Relaxed structures from a DFT study of the intrinsic stacking fault on (111) in a random zinc-blende InP0.25As0.75 alloy

They can include metastable forms and reference structures, such as a clean host or a free molecule. Learned potentials proposed many of the starting structures, and made any amorphous part.

The alloy (54 As, 72 In and 18 P atoms), relaxed in r2SCAN:
144
Lattice="12.8526 -7.4205 0 0 14.8409 0 0 -2.4735 21.0078" pbc="T T T"
In 8.517 -2.472 0.425
In 12.843 -2.479 0.445
In 2.199 1.193 0.439
In 6.366 1.215 0.425
In 10.695 1.28 0.424
In 4.301 4.943 0.442
In 8.607 4.919 0.406
In 12.806 4.906 0.403
In 2.158 8.657 0.422
In 10.708 -6.193 0.479
In 4.329 -2.43 0.457
In 6.429 8.717 0.472
P 4.309 -2.467 3.043
As 8.581 4.98 3.044
P 6.435 8.692 3.045
As 0.01 12.377 3.046
P 10.689 -6.183 3.05
As 8.534 -2.48 3.071
As 12.833 -2.492 3.082
As 2.151 1.219 3.078
As 6.4 1.222 3.071
As 10.712 1.239 3.064
As 4.296 4.944 3.079
As 2.174 8.669 3.057
In 8.57 -4.989 3.891
In 12.8 -5 3.914
In 2.203 -1.281 3.926
In 8.556 2.489 3.921
In 2.14 6.182 3.939
In 10.731 6.242 3.92
In 6.429 6.261 3.891
In 0.014 9.901 3.943
In 4.34 9.938 3.882
In 6.373 -1.258 3.985
In 10.685 -1.243 3.977
In 4.28 2.472 4.016
As 8.573 -4.925 6.532
As 6.425 6.176 6.535
As 4.294 9.923 6.527
As 2.186 -1.231 6.58
P 6.408 -1.218 6.561
P 10.678 -1.237 6.553
P 4.287 2.443 6.588
As 8.544 2.445 6.551
As 0.003 2.464 6.556
As 2.128 6.163 6.572
As 10.731 6.199 6.561
As 0.005 9.875 6.579
In 10.721 -3.658 7.408
In 6.43 -3.646 7.398
In 8.547 -0.058 7.392
In 12.787 -0.048 7.422
In 2.186 3.665 7.426
In 6.378 3.677 7.413
In 10.693 3.704 7.416
In 4.283 7.437 7.41
In 8.568 7.431 7.43
In 0.029 0 7.495
In 4.339 0.025 7.481
In 2.15 11.131 7.484
As 6.407 -3.676 10.035
As 8.524 0.002 10.041
As 4.274 7.441 10.045
As 10.723 -3.711 10.052
P 0.052 -0.011 10.068
P 4.275 0.002 10.067
As 12.85 0.002 10.061
As 2.141 3.669 10.071
As 6.41 3.675 10.058
As 10.73 3.724 10.05
As 8.592 7.422 10.06
P 2.151 11.163 10.052
In 10.79 -6.217 10.902
In 8.566 -2.47 10.948
In 4.241 -2.433 10.895
In 10.685 1.234 10.926
In 4.28 4.95 10.935
In 8.56 4.933 10.935
In 2.137 8.734 10.908
In 6.433 8.679 10.913
In 0.05 12.391 10.888
In 2.162 1.176 10.961
In 6.36 1.197 11.006
In 0.011 4.944 10.984
As 10.749 -6.176 13.549
As 4.279 -2.429 13.55
As 0.015 12.379 13.537
As 8.573 -2.448 13.59
P 2.169 1.231 13.551
P 6.393 1.227 13.6
As 10.686 1.212 13.57
P 0.015 4.931 13.561
As 4.277 4.92 13.577
As 8.55 4.928 13.581
As 2.131 8.653 13.557
As 6.431 8.668 13.555
In 10.759 -3.679 14.416
In 12.844 -0.062 14.423
In 0.07 0.024 14.416
In 2.099 3.668 14.386
In 10.724 3.704 14.437
In 4.29 7.415 14.443
In 8.581 7.428 14.444
In 6.415 -3.697 14.453
In 8.504 0.036 14.487
In 4.272 0.05 14.479
In 6.415 3.65 14.478
In 2.151 11.139 14.452
As 2.168 3.682 17.039
As 6.41 -3.685 17.101
As 10.705 -3.694 17.062
As 0.026 0.002 17.062
P 4.306 0.008 17.068
P 8.537 0.028 17.07
As 12.833 -0.007 17.074
P 6.431 3.666 17.06
As 10.685 3.685 17.084
As 4.306 7.411 17.089
As 8.546 7.419 17.091
As 2.154 11.151 17.095
In 10.716 -6.186 17.944
In 8.56 -2.4 17.913
In 2.205 1.205 17.937
In 6.417 1.231 17.897
In 0.024 4.926 17.943
In 4.344 4.901 17.909
In 8.51 4.915 17.927
In 4.283 -2.403 17.988
In 10.65 1.197 17.97
In 12.831 4.943 17.955
In 2.145 8.653 17.951
In 6.421 8.68 18.032
As 6.434 1.22 20.54
P 10.7 1.223 20.549
As 10.686 -6.189 20.583
P 4.288 -2.484 20.567
As 8.547 -2.455 20.555
As 12.847 -2.466 20.574
As 2.154 1.215 20.574
As 8.554 4.95 20.572
As 4.316 4.951 20.556
As 2.165 8.678 20.586
P 6.41 8.675 20.608
As 0.004 12.358 20.591

The alloy (54 As, 72 In and 18 P atoms), relaxed in r2SCAN:
144
Lattice="12.8526 -7.4205 0 0 14.8409 0 2.1421 1.2367 21.0082" pbc="T T T"
In 8.516 -2.472 0.428
In 12.848 -2.479 0.44
In 2.199 1.196 0.442
In 6.367 1.217 0.421
In 10.693 1.28 0.423
In 4.298 4.937 0.428
In 8.602 4.921 0.404
In 12.808 4.907 0.411
In 2.153 8.661 0.416
In 4.333 -2.433 0.464
In 10.711 8.646 0.486
In 6.435 8.722 0.473
As 8.576 4.977 3.042
P 6.434 8.691 3.045
P 4.308 12.369 3.048
As 8.531 -2.484 3.074
As 12.834 -2.496 3.078
As 2.15 1.216 3.08
As 6.398 1.218 3.068
As 10.709 1.235 3.063
As 4.293 4.939 3.069
As 12.86 4.953 3.052
As 2.169 8.667 3.052
P 10.687 8.654 3.056
In 12.8 -5.003 3.914
In 8.553 2.486 3.918
In 12.863 2.476 3.946
In 2.14 6.18 3.936
In 10.727 6.238 3.921
In 6.424 6.259 3.886
In 8.568 9.848 3.895
In 4.337 9.934 3.883
In 2.202 13.558 3.926
In 6.372 -1.26 3.988
In 10.686 -1.247 3.974
In 4.28 2.47 4.017
P 10.682 -1.236 6.55
As 8.546 2.449 6.549
As 6.427 6.183 6.53
As 4.292 9.924 6.528
As 8.574 9.917 6.536
As 12.861 -4.954 6.554
P 6.411 -1.214 6.564
P 4.292 2.449 6.589
As 12.857 2.457 6.582
As 2.132 6.17 6.57
As 10.73 6.202 6.562
As 2.185 13.614 6.58
In 10.725 -3.658 7.405
In 8.553 -0.054 7.389
In 12.788 -0.047 7.424
In 2.19 3.671 7.422
In 6.383 3.686 7.41
In 10.692 3.707 7.418
In 4.287 7.44 7.416
In 8.568 7.432 7.435
In 6.429 11.196 7.397
In 4.339 0.028 7.479
In 12.879 7.422 7.496
In 2.149 11.135 7.483
As 10.725 -3.719 10.047
As 8.532 0.005 10.037
As 6.403 11.155 10.033
P 4.269 0 10.064
As 12.846 0.002 10.064
As 2.139 3.672 10.067
As 6.417 3.687 10.054
As 10.726 3.726 10.053
As 4.279 7.439 10.052
As 8.593 7.416 10.068
P 12.895 7.406 10.069
P 2.147 11.162 10.052
In 8.567 -2.475 10.924
In 10.687 1.244 10.938
In 4.278 4.945 10.936
In 12.899 4.969 10.892
In 10.785 8.621 10.917
In 2.137 8.733 10.902
In 6.44 8.673 10.93
In 4.24 12.403 10.893
In 12.859 -2.478 10.983
In 2.152 1.178 10.951
In 6.36 1.206 10.975
In 8.565 4.933 10.961
P 2.151 1.235 13.538
As 12.862 4.958 13.544
As 2.131 8.653 13.549
As 4.279 12.405 13.547
As 8.578 -2.451 13.561
P 12.858 -2.492 13.56
P 6.393 1.24 13.561
As 10.687 1.229 13.585
As 4.276 4.91 13.578
As 8.557 4.926 13.613
As 6.445 8.66 13.575
As 10.746 8.666 13.568
In 10.748 -3.673 14.429
In 12.845 -0.065 14.414
In 8.489 0.033 14.438
In 4.272 0.066 14.417
In 2.09 3.668 14.387
In 4.287 7.407 14.429
In 12.92 7.44 14.43
In 6.43 11.151 14.442
In 6.413 3.641 14.488
In 10.734 3.713 14.497
In 8.594 7.422 14.496
In 2.145 11.136 14.45
As 2.144 3.7 17.04
As 10.689 -3.707 17.079
As 4.291 0.034 17.07
As 8.543 0.031 17.091
As 12.843 -0.002 17.061
P 6.452 3.694 17.074
P 10.703 3.731 17.077
As 4.323 7.4 17.071
P 8.582 7.389 17.072
As 12.835 7.396 17.078
As 2.127 11.135 17.094
As 6.445 11.127 17.088
In 10.702 1.302 17.911
In 4.338 4.899 17.906
In 8.568 4.937 17.874
In 2.161 8.637 17.934
In 6.497 8.623 17.928
In 10.664 8.634 17.928
In 12.852 -2.485 17.96
In 8.563 -2.445 18.022
In 2.12 1.233 17.964
In 6.419 1.296 18.005
In 12.8 4.915 17.986
In 4.291 12.381 17.95
As 8.578 4.93 20.523
P 8.554 -2.453 20.602
As 12.828 -2.48 20.594
As 2.149 1.227 20.597
P 6.429 1.222 20.578
As 10.688 1.252 20.553
As 4.292 4.92 20.552
P 12.843 4.938 20.561
As 2.132 8.665 20.568
As 6.462 8.666 20.57
As 10.701 8.664 20.573
As 4.31 12.395 20.586

The alloy (54 As, 72 In and 18 P atoms), relaxed in r2SCAN:
144
Lattice="12.8526 -7.4205 0 0 14.8409 0 -2.1421 1.2367 21.008" pbc="T T T"
In 8.517 -2.475 0.433
In 2.198 1.192 0.439
In 6.363 1.221 0.431
In 10.696 1.28 0.425
In -0.01 4.943 0.438
In 4.304 4.938 0.434
In 8.601 4.916 0.401
In 12.805 4.908 0.404
In 2.151 8.658 0.417
In 4.331 -2.43 0.466
In 10.713 8.648 0.477
In 6.431 8.722 0.474
P 4.311 -2.472 3.049
As 8.581 4.975 3.04
P 6.438 8.691 3.046
P 10.693 8.654 3.049
As 0.011 12.373 3.047
As 8.536 -2.484 3.078
As 2.153 1.214 3.077
As 6.401 1.22 3.075
As 10.714 1.236 3.065
As -0.016 4.926 3.076
As 4.3 4.939 3.073
As 2.174 8.666 3.053
In -0.049 2.418 3.912
In 8.557 2.487 3.924
In 2.143 6.179 3.933
In 10.73 6.24 3.917
In 6.43 6.259 3.888
In 8.574 9.847 3.893
In 0.015 9.897 3.944
In 4.34 9.933 3.883
In 2.203 13.557 3.926
In 6.374 -1.26 3.989
In 10.689 -1.246 3.978
In 4.28 2.469 4.016
As 8.573 -4.922 6.535
As 6.424 6.182 6.531
As 4.289 9.922 6.529
As 2.181 -1.229 6.58
P 6.406 -1.215 6.565
P 10.679 -1.234 6.554
P 4.284 2.447 6.587
As 0.004 2.468 6.554
As 8.54 2.451 6.555
As 2.128 6.168 6.567
As 10.726 6.205 6.56
As 0.001 9.876 6.58
In 10.724 -3.655 7.409
In 6.427 -3.647 7.395
In 8.547 -0.055 7.391
In 2.186 3.672 7.423
In 6.372 3.686 7.411
In 10.692 3.71 7.414
In -0.064 7.372 7.426
In 4.283 7.436 7.414
In 8.564 7.436 7.435
In 0.026 0.003 7.493
In 4.334 0.028 7.48
In 2.146 11.132 7.483
As 6.405 -3.688 10.031
As 8.529 0.002 10.039
As 10.735 3.726 10.047
As 10.731 -3.714 10.051
P 0.051 -0.011 10.066
P 4.268 0.004 10.064
As 2.144 3.674 10.068
As 6.402 3.687 10.056
As 0.005 7.416 10.067
As 4.276 7.433 10.051
As 8.589 7.423 10.066
P 2.149 11.158 10.051
In 10.79 -6.22 10.905
In 8.567 -2.479 10.929
In 4.241 -2.435 10.882
In 10.693 1.237 10.92
In 8.561 4.93 10.928
In 2.145 8.731 10.913
In 6.428 8.672 10.933
In 0.054 12.394 10.892
In 2.155 1.187 10.959
In 6.358 1.206 10.982
In 0.018 4.937 10.996
In 4.272 4.949 10.964
As 4.277 -2.429 13.532
P 2.157 1.251 13.55
As 0.021 12.386 13.543
As 10.751 -6.18 13.553
As 8.573 -2.461 13.567
P 6.387 1.242 13.569
As 10.697 1.219 13.563
P 0.024 4.92 13.576
As 4.264 4.918 13.613
As 8.55 4.922 13.571
As 2.143 8.651 13.562
As 6.424 8.66 13.579
In 6.411 -3.689 14.444
In 10.756 -3.681 14.414
In 0.076 0.031 14.432
In 8.495 0.034 14.418
In 4.265 0.06 14.426
In 10.727 3.713 14.436
In -0.001 7.354 14.411
In 8.588 7.416 14.443
In 2.095 3.663 14.463
In 6.419 3.652 14.483
In 4.285 7.41 14.497
In 2.157 11.138 14.451
As 10.728 -3.705 17.06
As 0.023 0.025 17.08
As 4.269 0.032 17.082
As 8.543 0.02 17.064
P 2.157 3.696 17.056
P 6.408 3.717 17.067
As 10.7 3.719 17.084
As 0.036 7.391 17.057
P 4.289 7.385 17.073
As 8.54 7.395 17.089
As 2.166 11.122 17.094
As 6.393 11.131 17.091
In 8.563 -2.473 17.941
In 10.729 1.22 17.922
In 6.409 1.305 17.94
In 0.063 4.905 17.932
In 4.276 4.93 17.862
In 2.205 8.617 17.928
In 6.368 8.63 17.936
In 10.693 8.653 17.944
In 4.277 -2.44 18.03
In 2.145 1.3 17.999
In 8.509 4.905 17.974
In 0.011 12.375 17.956
As 4.292 4.927 20.515
P 4.267 -2.45 20.607
As 8.542 -2.478 20.581
P 2.148 1.224 20.575
As 10.701 1.244 20.559
As 6.4 1.254 20.574
As 0.011 4.922 20.571
P 8.556 4.934 20.552
As 10.717 8.647 20.583
As 2.174 8.664 20.57
As 6.413 8.662 20.579
As 0.026 12.393 20.59

The alloy (54 As, 72 In and 18 P atoms), relaxed in r2SCAN:
144
Lattice="12.8526 -7.4205 0 0 14.8409 0 2.1421 1.2367 21.008" pbc="T T T"
In 8.509 -2.477 0.43
In 12.846 -2.478 0.436
In 2.208 1.202 0.437
In 6.356 1.213 0.434
In 10.684 1.281 0.413
In 4.29 4.932 0.438
In 8.607 4.922 0.402
In 12.823 4.919 0.413
In 2.146 8.657 0.424
In 4.331 -2.435 0.459
In 6.434 8.714 0.464
In 10.73 8.651 0.495
As 8.579 4.979 3.042
P 6.436 8.688 3.039
P 4.311 12.369 3.045
As 8.532 -2.486 3.075
As 12.837 -2.492 3.075
As 2.158 1.22 3.075
As 6.397 1.217 3.078
As 10.707 1.237 3.056
As 4.292 4.94 3.077
As 12.867 4.961 3.053
As 2.169 8.669 3.059
P 10.698 8.656 3.063
In 12.81 -4.998 3.915
In 8.554 2.488 3.921
In 12.86 2.481 3.941
In 2.139 6.181 3.941
In 10.73 6.239 3.925
In 6.426 6.258 3.887
In 8.57 9.845 3.891
In 4.34 9.933 3.88
In 2.209 13.563 3.926
In 6.373 -1.263 3.993
In 10.686 -1.245 3.97
In 4.281 2.472 4.023
P 10.676 -1.237 6.546
As 6.422 6.179 6.532
As 4.29 9.919 6.526
As 8.57 9.913 6.533
As 12.861 -4.952 6.554
P 6.407 -1.221 6.568
P 4.286 2.446 6.593
As 8.541 2.447 6.552
As 12.85 2.457 6.578
As 2.125 6.167 6.575
As 10.729 6.2 6.567
As 2.185 13.614 6.579
In 10.722 -3.659 7.399
In 8.548 -0.057 7.39
In 12.781 -0.046 7.422
In 2.188 3.67 7.43
In 6.377 3.683 7.414
In 10.688 3.705 7.423
In 4.282 7.436 7.418
In 8.564 7.429 7.435
In 6.426 11.189 7.401
In 4.338 0.026 7.481
In 12.881 7.425 7.493
In 2.147 11.132 7.476
As 10.733 -3.715 10.041
As 8.533 0 10.04
As 6.406 11.15 10.039
P 2.151 11.166 10.044
P 4.276 0.002 10.065
As 12.844 0.006 10.062
As 2.143 3.675 10.076
As 6.412 3.683 10.058
As 10.729 3.727 10.058
As 4.274 7.437 10.056
As 8.594 7.418 10.068
P 12.911 7.418 10.067
In 8.573 -2.482 10.919
In 10.684 1.24 10.937
In 4.28 4.947 10.946
In 8.559 4.932 10.947
In 12.905 4.98 10.875
In 10.792 8.623 10.898
In 2.132 8.739 10.895
In 6.435 8.666 10.929
In 4.243 12.406 10.886
In 12.864 -2.471 10.978
In 2.168 1.185 10.96
In 6.365 1.201 10.98
As 8.577 -2.461 13.549
P 12.86 -2.492 13.547
P 2.171 1.243 13.545
As 12.872 4.971 13.516
As 2.123 8.659 13.533
As 10.752 8.669 13.538
As 4.278 12.407 13.531
P 6.398 1.233 13.562
As 10.678 1.223 13.578
As 4.274 4.91 13.584
As 8.55 4.92 13.588
As 6.428 8.652 13.567
In 12.93 -4.927 14.381
In 10.764 -1.282 14.425
In 6.435 -1.187 14.418
In 12.834 2.497 14.423
In 2.094 6.157 14.395
In 10.718 6.182 14.426
In 4.273 9.915 14.421
In 8.587 9.9 14.431
In 2.137 13.67 14.429
In 4.287 2.407 14.458
In 8.493 2.426 14.478
In 6.409 6.177 14.492
As 12.891 -4.943 17.031
As 2.154 6.166 17.041
As 6.442 -1.203 17.071
As 10.698 -1.237 17.074
P 4.321 2.467 17.05
P 8.508 2.471 17.06
As 12.82 2.49 17.069
P 6.421 6.153 17.066
As 10.693 6.167 17.073
As 4.295 9.881 17.063
As 8.568 9.887 17.079
As 2.146 13.628 17.075
In 2.213 1.285 17.936
In 10.627 1.273 17.908
In 4.325 4.908 17.882
In 8.516 4.908 17.891
In 6.433 8.58 17.928
In 2.127 8.651 17.924
In 10.737 8.661 17.94
In 4.302 12.373 17.941
In 8.558 -2.478 18.014
In 12.856 -2.472 17.956
In 6.417 1.279 17.974
In 12.853 4.961 17.998
As 4.289 4.923 20.54
As 8.573 4.925 20.544
P 8.549 -2.461 20.601
As 12.825 -2.48 20.597
As 2.164 1.237 20.582
P 6.429 1.218 20.562
As 10.67 1.249 20.558
P 12.858 4.948 20.575
As 2.125 8.667 20.566
As 6.45 8.657 20.575
As 10.721 8.671 20.588
As 4.313 12.388 20.585

The alloy (54 As, 72 In and 18 P atoms), relaxed in r2SCAN:
144
Lattice="12.8526 -7.4205 0 0 14.8409 0 -2.1421 1.2367 21.0077" pbc="T T T"
In 8.515 -2.476 0.429
In 2.208 1.192 0.431
In 6.371 1.216 0.442
In 10.684 1.286 0.424
In 4.301 4.94 0.434
In 8.61 4.911 0.409
In 12.808 4.909 0.401
In -0.026 4.956 0.439
In 2.133 8.662 0.423
In 4.337 -2.436 0.466
In 10.723 8.647 0.482
In 6.435 8.714 0.468
P 4.311 -2.474 3.049
As 8.582 4.976 3.047
P 6.438 8.688 3.042
As 0.009 12.376 3.045
As 8.533 -2.484 3.075
As 2.156 1.216 3.071
As 6.402 1.217 3.084
As 10.706 1.24 3.064
As -0.024 4.934 3.077
As 4.297 4.941 3.074
As 2.163 8.669 3.057
P 10.695 8.656 3.052
In -0.046 2.422 3.907
In 8.556 2.489 3.932
In 2.139 6.18 3.935
In 10.731 6.241 3.922
In 6.429 6.258 3.89
In 8.572 9.847 3.891
In 0.006 9.902 3.947
In 4.338 9.93 3.879
In 2.204 13.559 3.922
In 6.374 -1.264 3.994
In 10.683 -1.242 3.978
In 4.28 2.471 4.017
As 8.576 -4.927 6.532
As 0.012 2.468 6.549
As 6.428 6.179 6.534
As 4.294 9.918 6.525
As 2.188 -1.229 6.575
P 6.411 -1.222 6.569
P 10.679 -1.236 6.553
P 4.29 2.446 6.588
As 8.547 2.447 6.561
As 2.129 6.166 6.57
As 10.733 6.202 6.565
As 0.001 9.877 6.582
In 6.43 -3.654 7.4
In 10.727 -3.659 7.401
In 8.55 -0.057 7.396
In 2.191 3.67 7.427
In 6.378 3.682 7.414
In 10.693 3.709 7.426
In -0.066 7.374 7.424
In 4.285 7.434 7.414
In 8.569 7.432 7.437
In 0.032 0.004 7.49
In 4.341 0.026 7.478
In 2.149 11.133 7.475
As 6.403 -3.694 10.038
As 10.729 -3.715 10.043
As 8.526 0 10.044
P 2.144 11.166 10.043
P 0.055 -0.004 10.063
P 4.273 0.003 10.063
As 2.142 3.675 10.073
As 6.405 3.681 10.058
As 10.727 3.731 10.061
As -0.011 7.425 10.065
As 4.268 7.436 10.052
As 8.589 7.423 10.07
In 10.792 -6.218 10.899
In 8.568 -2.483 10.923
In 4.238 -2.436 10.876
In 10.681 1.243 10.931
In 4.277 4.949 10.95
In 8.552 4.934 10.939
In 2.13 8.74 10.895
In 6.425 8.663 10.931
In 0.051 12.403 10.885
In 2.164 1.184 10.955
In 6.361 1.201 10.989
In 0.011 4.945 10.979
As 10.761 -6.174 13.538
As 4.275 -2.438 13.519
P 2.169 1.242 13.538
P 0.015 4.923 13.548
As 2.133 8.661 13.533
As 0.024 12.396 13.528
As 8.576 -2.461 13.553
P 6.397 1.235 13.572
As 10.68 1.228 13.57
As 4.279 4.913 13.588
As 8.546 4.924 13.579
As 6.42 8.648 13.571
In 8.587 -4.95 14.413
In 10.771 -1.278 14.407
In 2.15 -1.167 14.434
In 6.421 -1.192 14.415
In 0.083 2.489 14.396
In 2.098 6.16 14.396
In 10.71 6.179 14.426
In -0.013 9.913 14.418
In 4.274 9.923 14.434
In 4.275 2.409 14.454
In 8.498 2.436 14.476
In 6.415 6.175 14.509
P 4.296 2.469 17.043
As 2.159 6.174 17.041
As 2.167 -1.207 17.083
As 6.413 -1.213 17.066
As 10.708 -1.232 17.051
As 0.049 2.469 17.053
P 8.519 2.488 17.059
P 6.429 6.15 17.087
As 10.68 6.162 17.071
As -0.024 9.902 17.06
As 4.295 9.898 17.081
As 8.566 9.868 17.055
In 10.732 -6.185 17.934
In 8.558 -2.484 17.933
In 6.411 1.289 17.91
In 10.632 1.273 17.899
In 4.323 4.905 17.878
In 0.008 4.952 17.949
In 6.428 8.586 17.935
In 2.135 8.655 17.94
In 0.007 12.387 17.947
In 4.291 -2.47 18.021
In 2.216 1.273 17.994
In 8.518 4.91 17.951
As 10.681 1.256 20.547
As 4.297 4.923 20.535
P 8.562 4.936 20.542
As 10.727 -6.193 20.58
P 4.27 -2.461 20.606
As 8.538 -2.483 20.58
P 2.164 1.218 20.576
As 6.398 1.251 20.558
As -0.003 4.932 20.589
As 2.16 8.67 20.584
As 6.427 8.655 20.584
As 0.029 12.393 20.589

The alloy (54 As, 72 In and 18 P atoms), relaxed in r2SCAN:
144
Lattice="12.8526 -7.4205 0 0 14.8409 0 0 -2.4735 21.0079" pbc="T T T"
In 8.514 -2.491 0.425
In 12.842 -2.473 0.449
In 2.206 1.199 0.427
In 6.363 1.214 0.424
In 10.685 1.288 0.414
In 8.604 4.929 0.418
In 12.807 4.91 0.406
In 2.153 8.655 0.421
In 10.716 -6.193 0.479
In 4.334 -2.451 0.461
In 4.298 4.953 0.454
In 6.43 8.703 0.469
P 4.312 -2.479 3.046
P 6.436 8.684 3.042
As 0.011 12.376 3.048
P 10.691 -6.187 3.051
As 8.531 -2.491 3.072
As 12.832 -2.492 3.085
As 2.154 1.219 3.068
As 6.4 1.218 3.071
As 10.708 1.24 3.056
As 4.295 4.946 3.089
As 8.581 4.98 3.054
As 2.172 8.666 3.057
In 8.57 -4.998 3.892
In 12.804 -5.003 3.91
In 2.207 -1.281 3.918
In 8.554 2.487 3.924
In 2.137 6.182 3.945
In 10.733 6.242 3.925
In 6.429 6.26 3.9
In 0.01 9.899 3.941
In 4.341 9.929 3.884
In 6.374 -1.263 3.986
In 10.681 -1.243 3.971
In 4.28 2.47 4.016
As 8.573 -4.925 6.534
P 10.677 -1.231 6.547
As 6.424 6.183 6.542
As 4.293 9.923 6.529
As 2.187 -1.224 6.573
P 6.409 -1.217 6.563
P 4.287 2.448 6.588
As 8.543 2.449 6.555
As 0.009 2.47 6.551
As 2.126 6.17 6.578
As 10.732 6.206 6.567
As -0.001 9.88 6.577
In 10.724 -3.655 7.398
In 6.43 -3.648 7.4
In 8.548 -0.056 7.393
In 12.783 -0.042 7.424
In 2.189 3.672 7.428
In 6.377 3.684 7.413
In 10.69 3.711 7.421
In 4.282 7.439 7.42
In 8.567 7.433 7.44
In 0.032 0.006 7.494
In 4.34 0.028 7.479
In 2.147 11.135 7.473
As 6.408 -3.694 10.037
As 10.732 -3.716 10.04
As 8.529 -0.007 10.042
P 2.146 11.162 10.04
P 0.056 -0.008 10.067
P 4.276 -0.002 10.064
As 12.844 0.003 10.065
As 2.144 3.671 10.074
As 6.407 3.676 10.056
As 10.726 3.728 10.057
As 4.268 7.436 10.056
As 8.591 7.416 10.071
In 10.791 -6.218 10.895
In 8.573 -2.488 10.93
In 4.24 -2.442 10.876
In 10.682 1.24 10.927
In 4.28 4.947 10.946
In 8.552 4.928 10.946
In 2.131 8.74 10.901
In 6.43 8.663 10.926
In 0.051 12.396 10.881
In 2.167 1.18 10.957
In 6.365 1.197 10.986
In 0.012 4.945 10.979
As 10.752 -6.167 13.533
As 4.275 -2.443 13.519
P 2.17 1.242 13.541
P 0.013 4.93 13.548
As 2.129 8.665 13.542
As 0.024 12.389 13.524
As 8.579 -2.464 13.562
P 6.404 1.237 13.568
As 10.681 1.229 13.565
As 4.28 4.919 13.584
As 8.542 4.922 13.587
As 6.422 8.652 13.564
In 8.578 -4.953 14.434
In 10.77 -1.269 14.415
In 2.148 -1.172 14.427
In 6.421 -1.191 14.407
In 4.283 2.415 14.443
In 0.076 2.494 14.383
In 12.834 2.49 14.431
In 2.099 6.161 14.398
In 10.714 6.183 14.407
In 4.28 9.917 14.44
In 8.506 2.43 14.484
In 6.411 6.186 14.509
As 0.035 2.474 17.034
P 4.312 2.48 17.031
As 2.163 6.174 17.043
As 10.684 6.167 17.048
As 8.552 -4.979 17.081
As 2.164 -1.216 17.075
As 6.412 -1.211 17.054
As 10.708 -1.218 17.062
P 8.533 2.479 17.07
As 12.821 2.477 17.078
P 6.425 6.168 17.088
As 4.305 9.884 17.088
In 10.732 -6.193 17.934
In 8.557 -2.478 17.926
In 2.218 1.283 17.93
In 6.416 1.287 17.908
In 4.331 4.912 17.886
In 8.519 4.919 17.907
In 0.007 4.953 17.939
In 12.849 4.968 17.946
In 2.136 8.655 17.942
In 4.295 -2.478 18.001
In 10.636 1.272 17.967
In 6.422 8.58 18.007
As 4.311 4.952 20.546
As 10.692 -6.191 20.581
P 4.293 -2.505 20.581
As 8.54 -2.471 20.57
As 12.837 -2.461 20.576
As 2.156 1.23 20.575
As 6.432 1.229 20.556
P 10.694 1.24 20.554
As 8.563 4.952 20.563
As 2.163 8.675 20.586
P 6.41 8.653 20.595
As 0.012 12.361 20.589
